Relaxed point defects in InSc2Cu3O6 (P63/mcm)

Each is one defect in a periodic cell, named by the atoms that it adds and removes. Nearby atoms may have rearranged, and its site needn't be the most stable one. Unless it was free, the lattice is the bulk crystal's, which may come from another functional.

Sc in place of one O atom (Cu18In6O35Sc13, charge -3), loosely relaxed in r2SCAN:
72
Lattice="8.4422 4.8741 0 0 9.7482 0 0 0 11.4282" pbc="T T T"
Sc 2.839 8.131 0.062
In 5.677 9.79 0.107
In 2.93 4.895 0.506
In 0.218 0.155 0.589
O 4.793 11.544 0.948
O 1.757 3.045 1.022
O 5.162 4.913 1.005
O 7.43 6.813 0.985
O 4.764 8.042 0.989
O 7.651 9.767 0.997
O 7.397 12.715 1.217
O 1.547 7.091 1.336
Cu 2.223 10.023 2.457
Cu 4.88 5.032 2.836
Cu 2.398 5.824 2.829
Cu 7.297 6.924 2.815
Sc 0.345 7.84 2.842
Cu 4.635 7.999 2.823
Cu 7.65 9.641 2.824
Cu 4.257 11.25 2.778
Cu 6.157 12.652 2.767
Cu 1.821 2.961 2.863
O 1.625 6.785 4.388
O 7.273 12.462 4.371
O 2.272 9.798 4.51
O 1.815 3.148 4.707
O 4.824 4.898 4.689
O 7.289 6.871 4.653
O 4.626 8.016 4.675
O 7.598 9.693 4.668
O 4.616 11.423 4.663
In 8.441 4.981 4.998
In 2.816 4.881 5.52
In 5.604 9.74 5.553
Sc 2.746 8.177 5.673
Sc 5.654 12.991 5.705
Sc 5.624 6.49 5.834
Sc 8.439 8.124 5.821
Sc 2.806 11.34 5.777
Sc 8.415 11.389 5.766
O 0.904 1.578 6.686
O 6.595 4.837 6.679
O 0.979 4.924 6.743
O 3.667 6.496 6.735
O 0.952 8.049 6.705
O 6.553 11.363 6.729
O 3.786 3.27 6.762
O 6.53 8.171 6.766
O 3.728 9.713 6.79
Cu 0.911 1.465 8.525
Cu 6.81 4.856 8.508
Cu 0.989 8.134 8.534
Cu 6.538 8.258 8.55
Cu 6.619 11.357 8.535
Cu 3.757 3.425 8.615
Cu 1.149 5.014 8.605
Cu 3.592 6.439 8.611
Cu 3.697 9.7 8.619
O 6.758 4.919 10.336
O 6.606 8.226 10.334
O 6.662 11.395 10.342
O 1.035 1.639 10.351
O 1.068 8.103 10.365
O 3.814 3.374 10.457
O 1.089 4.973 10.455
O 3.718 6.518 10.473
O 3.705 9.758 10.461
Sc 5.727 6.509 11.248
Sc 0.084 3.297 11.253
Sc 0.073 6.573 11.328
Sc 5.782 13.083 11.275
Sc 2.902 1.715 11.392

Sc in place of one O atom (Cu18In6O35Sc13, charge +2, atomic moments summing to 0.8 μB), loosely relaxed in r2SCAN:
72
Lattice="8.4422 4.8741 0 0 9.7482 0 0 0 11.4282" pbc="T T T"
In 5.652 9.789 0.038
In 2.9 4.893 0.25
In 0.214 9.858 0.3
O 1.866 3.096 0.986
O 4.961 4.924 1.022
O 7.464 6.725 1.048
O 4.688 8.09 0.99
O 7.601 9.799 1.026
O 4.648 11.458 0.984
O 7.547 12.914 1.243
O 1.678 7.022 1.365
Cu 1.755 10.32 2.424
Cu 2.382 5.705 2.727
Cu 1.849 3.171 2.815
Cu 4.78 4.957 2.844
Cu 4.738 7.959 2.812
Cu 7.59 9.705 2.843
Cu 4.543 11.446 2.806
Cu 7.452 6.681 2.875
Cu 6.53 12.919 2.867
Sc 0.77 7.933 3.002
O 1.696 9.45 4.259
O 1.674 6.63 4.436
O 7.54 12.883 4.531
O 4.655 8.024 4.644
O 4.618 11.397 4.637
O 1.814 3.143 4.655
O 4.785 4.866 4.68
O 7.442 6.519 4.697
O 7.561 9.738 4.675
In 2.784 4.874 5.532
Sc 2.786 8.104 5.629
In 5.593 9.722 5.628
Sc 8.411 8.099 5.716
Sc 5.627 12.988 5.723
In 8.42 14.603 5.671
Sc 2.83 1.678 5.779
Sc 5.605 6.481 5.792
Sc 8.412 11.319 5.84
O 0.966 1.585 6.689
O 3.763 3.233 6.704
O 0.955 4.861 6.741
O 3.654 6.498 6.676
O 0.956 8.091 6.712
O 6.554 8.105 6.724
O 3.625 9.712 6.672
O 6.54 11.383 6.731
O 6.546 4.819 6.768
Cu 0.963 1.553 8.526
Cu 3.783 3.39 8.533
Cu 3.609 6.435 8.538
Cu 6.583 8.144 8.536
Cu 3.587 9.703 8.535
Cu 6.733 4.831 8.612
Cu 1.105 4.973 8.605
Cu 0.98 8.163 8.568
Cu 6.615 11.436 8.563
O 0.987 1.707 10.337
O 6.615 8.183 10.347
O 3.882 3.365 10.366
O 3.743 6.502 10.402
O 1.005 8.153 10.415
O 3.674 9.755 10.389
O 6.645 11.441 10.391
O 6.768 4.894 10.451
O 1.059 4.993 10.466
Sc 2.886 1.777 11.165
Sc 5.735 6.53 11.328
Sc 2.872 8.083 11.339
Sc 0.037 3.318 11.355
Sc 0.042 6.564 11.402
Sc 5.763 13.07 11.386

Sc in place of one O atom (Cu18In6O35Sc13, charge +4, atomic moments summing to 0.7 μB), loosely relaxed in r2SCAN:
72
Lattice="8.4422 4.8741 0 0 9.7482 0 0 0 11.4282" pbc="T T T"
Sc 5.73 3.326 0.014
In 5.647 9.809 0.026
In 2.88 4.942 0.051
In 0.103 0.099 0.173
O 1.921 3.242 0.989
O 4.808 4.963 1.032
O 7.481 6.695 1.018
O 4.677 8.116 0.978
O 7.595 9.812 1.046
O 4.618 11.46 0.996
O 1.783 6.847 1.302
O 7.617 12.957 1.289
Cu 1.58 10.456 2.57
Cu 1.916 3.222 2.809
Cu 4.777 4.907 2.839
Cu 2.514 5.796 2.783
Cu 7.539 6.613 2.826
Cu 4.695 8.036 2.8
Cu 4.517 11.411 2.813
Cu 7.559 9.76 2.866
Cu 6.517 12.751 2.867
Sc 0.762 7.82 3.05
O 1.646 9.355 4.176
O 1.714 6.557 4.47
O 7.57 12.825 4.519
O 1.86 3.178 4.631
O 4.749 4.852 4.647
O 7.477 6.491 4.645
O 4.657 8.033 4.626
O 4.618 11.382 4.638
O 7.56 9.74 4.689
In 2.798 4.86 5.648
Sc 2.801 8.093 5.634
Sc 5.628 6.483 5.747
Sc 8.419 8.086 5.691
In 5.597 9.712 5.655
Sc 5.646 12.971 5.707
In 8.426 14.586 5.685
Sc 2.849 1.695 5.805
Sc 8.409 11.297 5.891
O 0.977 1.582 6.686
O 3.804 3.226 6.715
O 6.54 4.811 6.744
O 3.693 6.517 6.665
O 0.965 8.087 6.734
O 6.576 8.079 6.713
O 3.612 9.711 6.665
O 0.946 4.821 6.762
O 6.537 11.385 6.765
Cu 0.965 1.549 8.537
Cu 3.868 3.348 8.53
Cu 3.662 6.533 8.508
Cu 6.606 8.145 8.531
Cu 3.55 9.698 8.528
Cu 6.675 4.783 8.601
Cu 1.037 4.941 8.605
Cu 0.967 8.193 8.605
Cu 6.605 11.46 8.607
O 0.993 1.7 10.375
O 3.909 3.364 10.352
O 1.013 5.005 10.445
O 3.771 6.544 10.352
O 6.62 8.19 10.354
O 3.657 9.781 10.39
O 6.633 11.483 10.441
O 6.68 4.889 10.451
O 0.994 8.199 10.466
Sc 2.909 1.813 11.158
Sc 5.713 6.563 11.325
Sc 2.897 8.087 11.302
Sc 0.027 3.347 11.366
Sc 0.029 6.565 11.414

Sc in place of one Cu atom (Cu17In6O36Sc13, charge +2), loosely relaxed in r2SCAN:
72
Lattice="8.4422 4.8741 0 0 9.7482 0 0 0 11.4282" pbc="T T T"
In 2.792 4.876 0.049
In 8.437 4.88 0.091
O 1.826 3.195 1.036
O 4.722 4.88 1.04
O 1.849 6.589 1.041
O 7.46 6.559 1.046
O 7.528 9.746 1.03
O 7.451 12.958 1.045
O 4.569 8.142 1.084
O 4.624 11.398 1.051
O 1.987 9.718 1.168
Sc 2.955 9.441 2.848
Cu 1.811 3.214 2.853
Cu 4.779 4.917 2.858
Cu 1.855 6.585 2.855
Cu 7.376 6.618 2.856
Cu 4.979 7.778 2.857
Cu 7.526 9.74 2.853
Cu 4.756 11.528 2.854
Cu 7.376 12.906 2.856
O 1.995 9.713 4.536
O 4.58 8.135 4.632
O 1.831 3.195 4.672
O 4.729 4.878 4.676
O 1.852 6.584 4.669
O 7.462 6.556 4.666
O 7.534 9.744 4.677
O 4.633 11.396 4.658
O 7.454 12.954 4.668
In 8.441 4.877 5.618
In 2.796 4.876 5.664
Sc 5.623 6.491 5.732
Sc 8.426 8.13 5.747
In 5.62 9.754 5.72
Sc 8.42 11.373 5.714
Sc 2.8 1.657 5.778
Sc 5.624 3.271 5.758
Sc 2.797 8.097 5.874
O 0.939 1.613 6.725
O 3.754 3.229 6.743
O 0.898 4.887 6.74
O 6.534 4.892 6.739
O 0.917 8.129 6.734
O 6.552 8.09 6.743
O 3.697 9.765 6.746
O 6.568 11.415 6.745
O 3.769 6.506 6.751
Cu 0.914 1.56 8.564
Cu 3.749 3.243 8.568
Cu 0.91 4.879 8.57
Cu 6.562 4.901 8.572
Cu 3.774 6.493 8.571
Cu 6.542 8.064 8.57
Cu 0.883 8.179 8.566
Cu 3.678 9.772 8.565
Cu 6.573 11.444 8.569
O 0.932 1.615 10.404
O 3.752 3.231 10.394
O 0.895 4.891 10.4
O 6.529 4.895 10.405
O 3.766 6.509 10.392
O 0.91 8.13 10.4
O 6.545 8.088 10.398
O 3.695 9.767 10.386
O 6.563 11.418 10.395
Sc 2.79 8.102 11.26
Sc 2.793 1.659 11.354
Sc 5.619 3.274 11.384
Sc 5.619 6.493 11.414
Sc 8.422 8.132 11.389
In 5.615 9.756 11.418
Sc 8.416 11.376 11.426

Sc in place of one Cu atom (Cu17In6O36Sc13, charge +1, atomic moments summing to 0.7 μB), loosely relaxed in r2SCAN:
72
Lattice="8.4422 4.8741 0 0 9.7482 0 0 0 11.4282" pbc="T T T"
In 2.792 4.873 0.035
Sc 5.616 6.501 0.001
Sc 8.423 11.369 0.018
In 8.436 4.88 0.068
O 1.827 3.208 1.03
O 4.724 4.881 1.035
O 1.848 6.554 1.012
O 7.461 6.556 1.045
O 7.526 9.739 1.031
O 4.656 11.417 1.03
O 7.454 12.962 1.04
O 4.585 8.141 1.069
O 1.947 9.72 1.092
Cu 1.837 3.187 2.855
Cu 4.774 4.928 2.856
Cu 1.901 6.622 2.851
Cu 7.374 6.62 2.858
Cu 4.943 7.757 2.856
Sc 2.867 9.477 2.851
Cu 7.523 9.733 2.855
Cu 4.723 11.563 2.853
Cu 7.392 12.911 2.856
O 4.593 8.135 4.646
O 1.952 9.718 4.613
O 1.828 3.206 4.68
O 4.73 4.88 4.678
O 1.851 6.549 4.692
O 7.464 6.554 4.67
O 7.531 9.736 4.68
O 4.664 11.415 4.677
O 7.457 12.96 4.672
In 8.439 4.878 5.642
Sc 2.801 1.645 5.734
In 2.795 4.872 5.675
Sc 5.62 6.5 5.716
Sc 8.429 8.129 5.745
In 5.62 9.757 5.719
Sc 8.427 11.367 5.692
Sc 5.624 3.267 5.754
Sc 2.786 8.099 5.845
O 0.945 1.626 6.733
O 3.753 3.225 6.743
O 0.887 4.881 6.746
O 6.529 4.899 6.74
O 0.911 8.111 6.739
O 6.554 8.09 6.747
O 3.699 9.763 6.749
O 6.58 11.413 6.748
O 3.775 6.513 6.751
Cu 0.936 1.582 8.567
Cu 3.753 3.227 8.567
Cu 0.889 4.871 8.569
Cu 6.551 4.909 8.571
Cu 3.797 6.513 8.569
Cu 0.877 8.148 8.565
Cu 6.556 8.057 8.572
Cu 3.674 9.771 8.566
Cu 6.601 11.443 8.569
O 0.939 1.63 10.402
O 3.751 3.227 10.392
O 0.884 4.881 10.393
O 6.525 4.901 10.402
O 3.774 6.515 10.388
O 0.905 8.112 10.393
O 6.551 8.089 10.398
O 3.698 9.765 10.385
O 6.576 11.416 10.391
Sc 2.78 8.103 11.287
Sc 2.796 1.647 11.399
Sc 5.62 3.268 11.387
Sc 8.425 8.13 11.397
In 5.616 9.76 11.42

In in place of one O atom (Cu18In7O35Sc12, charge +1), relaxed in r2SCAN:
72
Lattice="8.4422 4.8741 0 0 9.7482 0 0 0 11.4282" pbc="T T T"
Sc 8.375 8.135 -0.001
In 5.551 9.731 0.032
In 2.767 4.858 0.073
O 4.72 4.855 1.002
O 1.81 6.577 1.007
O 7.411 6.596 1.018
O 4.551 8.048 0.986
O 7.478 9.745 1.017
O 4.629 11.453 0.987
O 7.392 12.857 0.998
O 1.821 3.162 1.074
In 1.152 9.436 2.402
Cu 4.773 4.797 2.819
Cu 7.493 6.483 2.818
Cu 1.827 6.658 2.825
Cu 4.546 8.047 2.814
Cu 7.482 9.77 2.825
Cu 4.859 11.635 2.8
Cu 7.344 12.876 2.815
Cu 1.894 3.013 2.893
Cu 3.292 10.093 3.477
O 4.733 4.841 4.637
O 7.466 6.509 4.641
O 1.857 6.552 4.648
O 7.521 9.72 4.638
O 4.632 11.372 4.639
O 7.431 12.922 4.643
O 1.877 3.128 4.711
O 4.631 8.079 4.652
O 1.972 9.764 4.901
In 2.796 4.856 5.63
Sc 5.615 6.472 5.685
Sc 8.425 8.111 5.669
In 5.633 9.719 5.717
Sc 8.424 11.338 5.669
Sc 5.617 12.976 5.708
In 8.415 14.599 5.686
Sc 2.803 8.101 5.81
Sc 2.782 1.621 5.954
O 0.871 1.667 6.744
O 3.794 3.261 6.749
O 0.89 4.857 6.701
O 6.508 4.854 6.714
O 3.775 6.471 6.716
O 0.897 8.041 6.685
O 6.578 8.047 6.713
O 6.574 11.384 6.715
O 3.786 9.717 6.825
Cu 0.895 1.842 8.53
Cu 0.899 4.866 8.539
Cu 6.515 4.878 8.536
Cu 3.761 6.404 8.529
Cu 0.892 7.883 8.471
Cu 6.566 8.056 8.54
Cu 6.567 11.358 8.536
Cu 3.767 3.314 8.556
Cu 3.697 9.718 8.634
O 0.966 1.847 10.319
O 3.766 6.434 10.348
O 0.929 7.887 10.256
O 3.746 3.255 10.372
O 0.897 4.85 10.391
O 6.587 4.883 10.364
O 6.52 8.101 10.369
O 6.513 11.356 10.355
O 3.583 9.752 10.459
Sc 2.778 7.983 11.189
In 0.119 9.75 11.237
Sc 2.786 1.732 11.307
Sc 5.644 3.258 11.351
Sc 5.637 6.484 11.414
Sc 8.372 11.331 11.373

In in place of one O atom (Cu18In7O35Sc12, charge +3), relaxed in r2SCAN:
72
Lattice="8.4422 4.8741 0 0 9.7482 0 0 0 11.4282" pbc="T T T"
In 2.783 4.86 0.049
In 5.59 9.732 0.011
O 1.829 3.17 1.012
O 4.721 4.855 0.998
O 7.464 6.511 0.999
O 1.827 6.56 1.005
O 4.622 8.026 0.99
O 7.52 9.735 1.02
O 4.647 11.448 0.989
O 7.44 12.939 0.996
In 1.256 9.568 2.569
Cu 1.808 3.125 2.828
Cu 4.754 4.841 2.812
Cu 7.473 6.52 2.822
Cu 1.809 6.614 2.821
Cu 4.712 7.874 2.805
Cu 7.491 9.736 2.839
Cu 4.774 11.651 2.801
Cu 7.396 12.934 2.823
Cu 3.597 9.797 3.554
O 1.82 3.146 4.65
O 4.7 4.855 4.622
O 7.479 6.496 4.642
O 1.82 6.572 4.64
O 4.611 8.106 4.633
O 1.884 9.72 4.638
O 4.614 11.366 4.628
O 7.471 12.973 4.639
O 7.492 9.73 4.66
In 2.764 4.857 5.617
Sc 5.594 3.243 5.677
Sc 5.599 6.476 5.662
Sc 8.407 8.119 5.691
Sc 8.407 11.345 5.686
Sc 2.761 1.646 5.826
In 8.389 4.864 5.785
Sc 2.77 8.073 5.825
In 5.625 9.733 5.794
O 3.749 3.228 6.698
O 0.878 4.865 6.706
O 6.455 4.859 6.7
O 3.75 6.483 6.694
O 6.553 8.036 6.716
O 6.555 11.429 6.715
O 0.91 1.645 6.772
O 0.907 8.07 6.752
O 3.681 9.734 6.774
Cu 3.75 3.271 8.516
Cu 0.901 4.87 8.538
Cu 6.45 4.86 8.515
Cu 3.768 6.436 8.512
Cu 6.557 8.045 8.54
Cu 6.562 11.441 8.539
Cu 0.966 1.628 8.597
Cu 0.95 8.09 8.574
Cu 3.6 9.738 8.616
O 3.759 3.256 10.337
O 6.488 4.868 10.332
O 3.771 6.448 10.334
O 0.967 1.607 10.426
O 0.897 4.859 10.38
O 0.956 8.108 10.403
O 6.551 8.084 10.369
O 6.552 11.379 10.364
O 3.596 9.739 10.469
Sc 2.854 7.965 11.242
Sc 2.853 1.753 11.283
Sc 5.624 3.251 11.348
In 8.361 4.856 11.3
Sc 5.628 6.473 11.388
Sc 8.399 8.127 11.392
Sc 8.398 11.337 11.384

In in place of one O atom (Cu18In7O35Sc12, charge -1), loosely relaxed in r2SCAN:
72
Lattice="8.4422 4.8741 0 0 9.7482 0 0 0 11.4282" pbc="T T T"
In 2.807 4.878 0.128
In 0.169 9.759 0.127
In 5.583 9.752 0.133
O 1.821 3.169 1.015
O 4.78 4.883 0.985
O 1.819 6.573 1.043
O 7.343 6.787 0.988
O 4.671 7.992 0.975
O 7.558 9.754 1.003
O 4.626 11.502 0.97
O 7.366 12.742 0.997
Cu 0.113 9.739 2.661
In 2.591 9.704 2.702
Cu 1.842 3.079 2.842
Cu 4.884 4.914 2.814
Cu 7.268 6.897 2.812
Cu 4.713 7.951 2.835
Cu 7.577 9.757 2.829
Cu 4.688 11.547 2.825
Cu 7.291 12.549 2.815
Cu 1.855 6.668 2.87
O 4.838 4.874 4.644
O 7.376 6.8 4.638
O 7.379 12.686 4.645
O 1.914 3.164 4.664
O 1.912 6.582 4.69
O 4.693 8.053 4.685
O 7.619 9.748 4.655
O 4.694 11.444 4.675
O 2.296 9.742 4.817
In 0.08 9.741 5.24
In 2.88 4.87 5.58
In 5.668 9.75 5.614
Sc 0.043 3.251 5.738
Sc 0.041 6.491 5.761
Sc 5.703 6.495 5.767
Sc 5.701 12.996 5.771
Sc 2.883 8.129 5.875
Sc 2.885 11.365 5.857
O 0.939 1.594 6.645
O 3.824 3.286 6.742
O 1.005 4.867 6.723
O 6.693 4.871 6.679
O 0.942 8.144 6.67
O 3.828 6.457 6.751
O 6.618 8.139 6.751
O 6.612 11.353 6.767
O 3.863 9.752 6.878
Cu 0.884 1.622 8.461
Cu 3.75 3.362 8.541
Cu 1.045 4.88 8.543
Cu 6.788 4.857 8.524
Cu 0.902 8.111 8.49
Cu 6.545 8.205 8.544
Cu 3.746 6.398 8.551
Cu 6.552 11.312 8.564
Cu 3.786 9.743 8.681
O 0.962 1.764 10.274
O 0.985 7.99 10.302
O 6.521 8.18 10.344
O 3.758 3.296 10.356
O 0.97 4.88 10.374
O 6.687 4.87 10.374
O 3.743 6.468 10.365
O 6.523 11.336 10.365
O 3.624 9.746 10.5
Sc 2.799 1.744 11.244
Sc 5.681 6.487 11.306
Sc 2.813 8.016 11.301
Sc 8.397 8.15 11.322
Sc 8.41 11.357 11.325
Sc 5.679 13.018 11.339

In in place of one O atom (Cu18In7O35Sc12, charge -3), loosely relaxed in r2SCAN:
72
Lattice="8.4422 4.8741 0 0 9.7482 0 0 0 11.4282" pbc="T T T"
In 5.479 9.744 0.014
In 2.697 4.863 0.059
Sc 2.678 1.679 0.22
Sc 2.689 8.044 0.223
O 7.262 12.775 0.945
O 4.713 4.863 0.974
O 7.244 6.722 0.952
O 4.675 8.001 1.02
O 7.403 9.742 0.996
O 4.661 11.486 1.007
O 1.685 3.294 1.065
O 1.691 6.436 1.069
In 0.78 9.748 2.433
Cu 2.042 2.279 2.845
Cu 4.889 4.845 2.804
Cu 7.218 6.751 2.792
Cu 2.056 7.453 2.844
Cu 7.391 9.744 2.819
Cu 7.209 12.677 2.79
Cu 4.721 7.938 2.886
Cu 3.105 9.73 2.926
Cu 4.701 11.535 2.885
O 1.939 3.162 4.649
O 4.835 4.848 4.644
O 1.939 6.542 4.642
O 7.412 6.672 4.63
O 7.577 9.725 4.634
O 7.411 12.777 4.633
O 4.751 8.045 4.742
O 4.74 11.413 4.749
O 2.263 9.731 4.896
In 0.101 9.72 5.3
Sc 0.083 3.224 5.631
In 2.871 4.852 5.576
Sc 0.087 6.477 5.632
In 5.681 9.729 5.729
Sc 5.711 6.475 5.763
Sc 2.877 8.087 5.811
Sc 2.876 11.361 5.832
Sc 5.708 12.976 5.767
O 6.713 4.855 6.643
O 0.938 1.613 6.676
O 0.96 4.849 6.685
O 0.95 8.081 6.677
O 6.682 8.091 6.733
O 6.684 11.36 6.735
O 3.842 3.272 6.785
O 3.845 6.436 6.783
O 3.86 9.723 6.928
Cu 0.934 1.67 8.504
Cu 0.887 4.864 8.512
Cu 6.693 4.868 8.461
Cu 0.956 8.008 8.506
Cu 6.605 8.143 8.527
Cu 6.606 11.342 8.529
Cu 3.666 3.231 8.601
Cu 3.678 6.486 8.602
Cu 3.598 9.734 8.733
O 0.92 1.765 10.323
O 0.797 4.866 10.327
O 6.537 4.87 10.284
O 0.935 7.958 10.325
O 6.452 8.15 10.316
O 6.458 11.336 10.318
O 3.621 3.198 10.421
O 3.624 6.533 10.424
O 3.449 9.74 10.584
Sc 5.555 3.237 11.307
Sc 5.557 6.496 11.297
In 0.009 9.732 11.279
Sc 8.342 8.142 11.391
Sc 8.347 11.335 11.385

In in place of one O atom (Cu18In7O35Sc12, charge +2, atomic moments summing to 0.7 μB), loosely relaxed in r2SCAN:
72
Lattice="8.4422 4.8741 0 0 9.7482 0 0 0 11.4282" pbc="T T T"
In 5.563 9.729 0.036
In 2.776 4.856 0.062
O 1.818 3.165 1.022
O 4.721 4.855 0.999
O 1.814 6.56 1.002
O 7.426 6.572 1.008
O 4.599 8.012 0.976
O 7.501 9.736 1.015
O 4.627 11.452 0.985
O 7.412 12.891 1.006
In 1.369 9.474 2.495
Cu 1.826 3.102 2.837
Cu 4.762 4.858 2.815
Cu 7.477 6.529 2.823
Cu 1.817 6.635 2.822
Cu 4.682 7.87 2.804
Cu 7.488 9.74 2.83
Cu 4.784 11.629 2.802
Cu 7.403 12.917 2.823
Cu 3.578 9.802 3.565
O 4.71 4.859 4.63
O 7.472 6.503 4.642
O 1.833 6.568 4.646
O 4.62 8.098 4.649
O 4.628 11.367 4.641
O 7.461 12.968 4.641
O 1.839 3.156 4.657
O 1.885 9.744 4.744
O 7.496 9.735 4.65
In 2.773 4.863 5.628
Sc 5.6 3.247 5.686
Sc 5.604 6.48 5.67
Sc 8.413 8.124 5.671
Sc 8.412 11.349 5.673
Sc 2.763 1.639 5.835
In 8.394 4.87 5.766
Sc 2.77 8.093 5.824
In 5.631 9.732 5.784
O 3.758 3.24 6.708
O 0.876 4.867 6.706
O 6.469 4.864 6.717
O 3.755 6.486 6.702
O 6.567 8.044 6.715
O 0.894 8.054 6.731
O 6.563 11.425 6.714
O 0.9 1.677 6.751
O 3.71 9.739 6.787
Cu 3.757 3.285 8.524
Cu 0.895 4.87 8.541
Cu 6.475 4.872 8.538
Cu 3.759 6.423 8.517
Cu 0.907 7.997 8.539
Cu 6.558 8.051 8.538
Cu 6.554 11.426 8.536
Cu 0.954 1.719 8.558
Cu 3.625 9.747 8.617
O 3.753 3.259 10.343
O 3.761 6.434 10.334
O 0.952 1.688 10.371
O 0.896 4.858 10.384
O 6.551 4.865 10.361
O 0.933 8.031 10.353
O 6.53 8.098 10.363
O 6.527 11.363 10.358
O 3.58 9.739 10.462
Sc 2.822 7.963 11.216
Sc 2.821 1.748 11.276
Sc 5.634 6.471 11.385
Sc 8.382 8.127 11.389
In 0.006 9.739 11.362
Sc 8.379 11.335 11.372
Sc 5.63 12.996 11.354

In in place of one O atom (Cu18In7O35Sc12, charge -2, atomic moments summing to 0.7 μB), loosely relaxed in r2SCAN:
72
Lattice="8.4422 4.8741 0 0 9.7482 0 0 0 11.4282" pbc="T T T"
Sc 2.801 8.036 0.028
In 2.808 4.88 0.074
In 0.159 9.761 0.115
In 5.6 9.758 0.083
O 1.796 3.249 1.018
O 4.791 4.884 0.97
O 1.795 6.5 1.022
O 7.344 6.784 0.975
O 4.733 8.001 0.97
O 7.552 9.758 0.994
O 4.715 11.514 0.959
O 7.364 12.748 0.981
Cu 0.108 9.71 2.652
In 2.575 9.739 2.668
Cu 1.916 2.753 2.836
Cu 4.91 4.898 2.806
Cu 7.262 6.882 2.802
Cu 1.906 6.984 2.844
Cu 4.681 7.96 2.835
Cu 7.551 9.747 2.821
Cu 4.67 11.543 2.83
Cu 7.278 12.537 2.804
O 4.827 4.869 4.639
O 7.364 6.785 4.628
O 7.608 9.741 4.646
O 7.364 12.69 4.635
O 1.916 3.147 4.679
O 1.913 6.59 4.688
O 4.687 8.052 4.696
O 4.689 11.439 4.698
O 2.3 9.744 4.827
In 0.078 9.74 5.223
In 2.867 4.869 5.566
In 5.658 9.743 5.621
Sc 0.046 3.236 5.705
Sc 0.048 6.496 5.72
Sc 5.694 6.498 5.76
Sc 5.694 12.989 5.767
Sc 2.871 8.124 5.877
Sc 2.876 11.362 5.877
O 0.928 1.595 6.671
O 0.98 4.862 6.699
O 6.685 4.871 6.662
O 0.928 8.142 6.68
O 6.623 8.136 6.738
O 6.62 11.345 6.743
O 3.823 3.292 6.758
O 3.824 6.452 6.762
O 3.86 9.742 6.906
Cu 0.897 1.615 8.497
Cu 0.967 4.875 8.52
Cu 6.798 4.877 8.505
Cu 0.902 8.144 8.508
Cu 6.574 8.202 8.531
Cu 6.578 11.295 8.535
Cu 3.738 3.326 8.563
Cu 3.736 6.452 8.568
Cu 3.758 9.731 8.715
O 0.995 1.753 10.31
O 0.936 4.883 10.34
O 6.7 4.884 10.349
O 1.007 8.015 10.322
O 6.54 8.176 10.326
O 6.544 11.343 10.33
O 3.744 3.258 10.377
O 3.734 6.514 10.384
O 3.6 9.752 10.544
Sc 5.68 6.496 11.287
Sc 8.419 8.154 11.33
Sc 8.425 11.362 11.325
Sc 5.684 13.02 11.306
Sc 2.796 1.73 11.424

In in place of one Cu atom (Cu17In7O36Sc12, charge +2), loosely relaxed in r2SCAN:
72
Lattice="8.4422 4.8741 0 0 9.7482 0 0 0 11.4282" pbc="T T T"
In 2.794 4.878 0.062
In 8.412 4.878 0.056
O 1.845 3.178 1.034
O 4.729 4.878 1.043
O 1.854 6.596 1.039
O 7.456 6.553 1.043
O 4.629 8.093 1.042
O 1.95 9.746 1.02
O 7.536 9.75 1.036
O 4.622 11.401 1.046
O 7.457 12.954 1.046
Cu 1.843 3.172 2.853
Cu 4.781 4.893 2.856
Cu 1.865 6.63 2.856
Cu 7.388 6.591 2.855
Cu 4.748 7.952 2.855
In 2.799 9.609 2.856
Cu 7.549 9.747 2.852
Cu 4.677 11.467 2.855
Cu 7.396 12.906 2.857
O 1.852 3.176 4.672
O 4.735 4.876 4.669
O 7.459 6.547 4.668
O 1.859 6.592 4.673
O 4.634 8.087 4.669
O 1.953 9.742 4.693
O 7.542 9.748 4.669
O 4.628 11.399 4.664
O 7.462 12.952 4.668
In 2.799 4.875 5.648
Sc 5.625 3.26 5.739
In 8.414 4.875 5.659
Sc 5.629 6.485 5.745
Sc 8.431 8.129 5.72
In 5.635 9.748 5.71
Sc 8.429 11.37 5.718
Sc 2.804 1.66 5.842
Sc 2.804 8.092 5.884
O 0.924 1.633 6.74
O 3.771 3.25 6.749
O 0.905 4.879 6.732
O 6.523 4.872 6.745
O 0.918 8.114 6.747
O 6.572 8.088 6.742
O 6.571 11.411 6.741
O 3.771 6.491 6.754
O 3.734 9.754 6.757
Cu 0.882 1.615 8.567
Cu 3.77 3.287 8.569
Cu 0.92 4.876 8.566
Cu 6.53 4.869 8.572
Cu 3.774 6.452 8.57
Cu 0.873 8.135 8.57
Cu 6.569 8.071 8.567
Cu 3.761 9.753 8.568
Cu 6.572 11.439 8.568
O 0.92 1.633 10.395
O 3.768 3.252 10.39
O 0.902 4.884 10.401
O 6.521 4.874 10.398
O 3.767 6.494 10.387
O 0.913 8.117 10.394
O 6.567 8.088 10.393
O 3.73 9.756 10.38
O 6.568 11.415 10.395
Sc 2.8 1.663 11.295
Sc 2.799 8.095 11.254
Sc 5.621 3.262 11.401
Sc 5.625 6.488 11.397
Sc 8.426 8.132 11.411
In 5.63 9.751 11.425
Sc 8.425 11.372 11.421
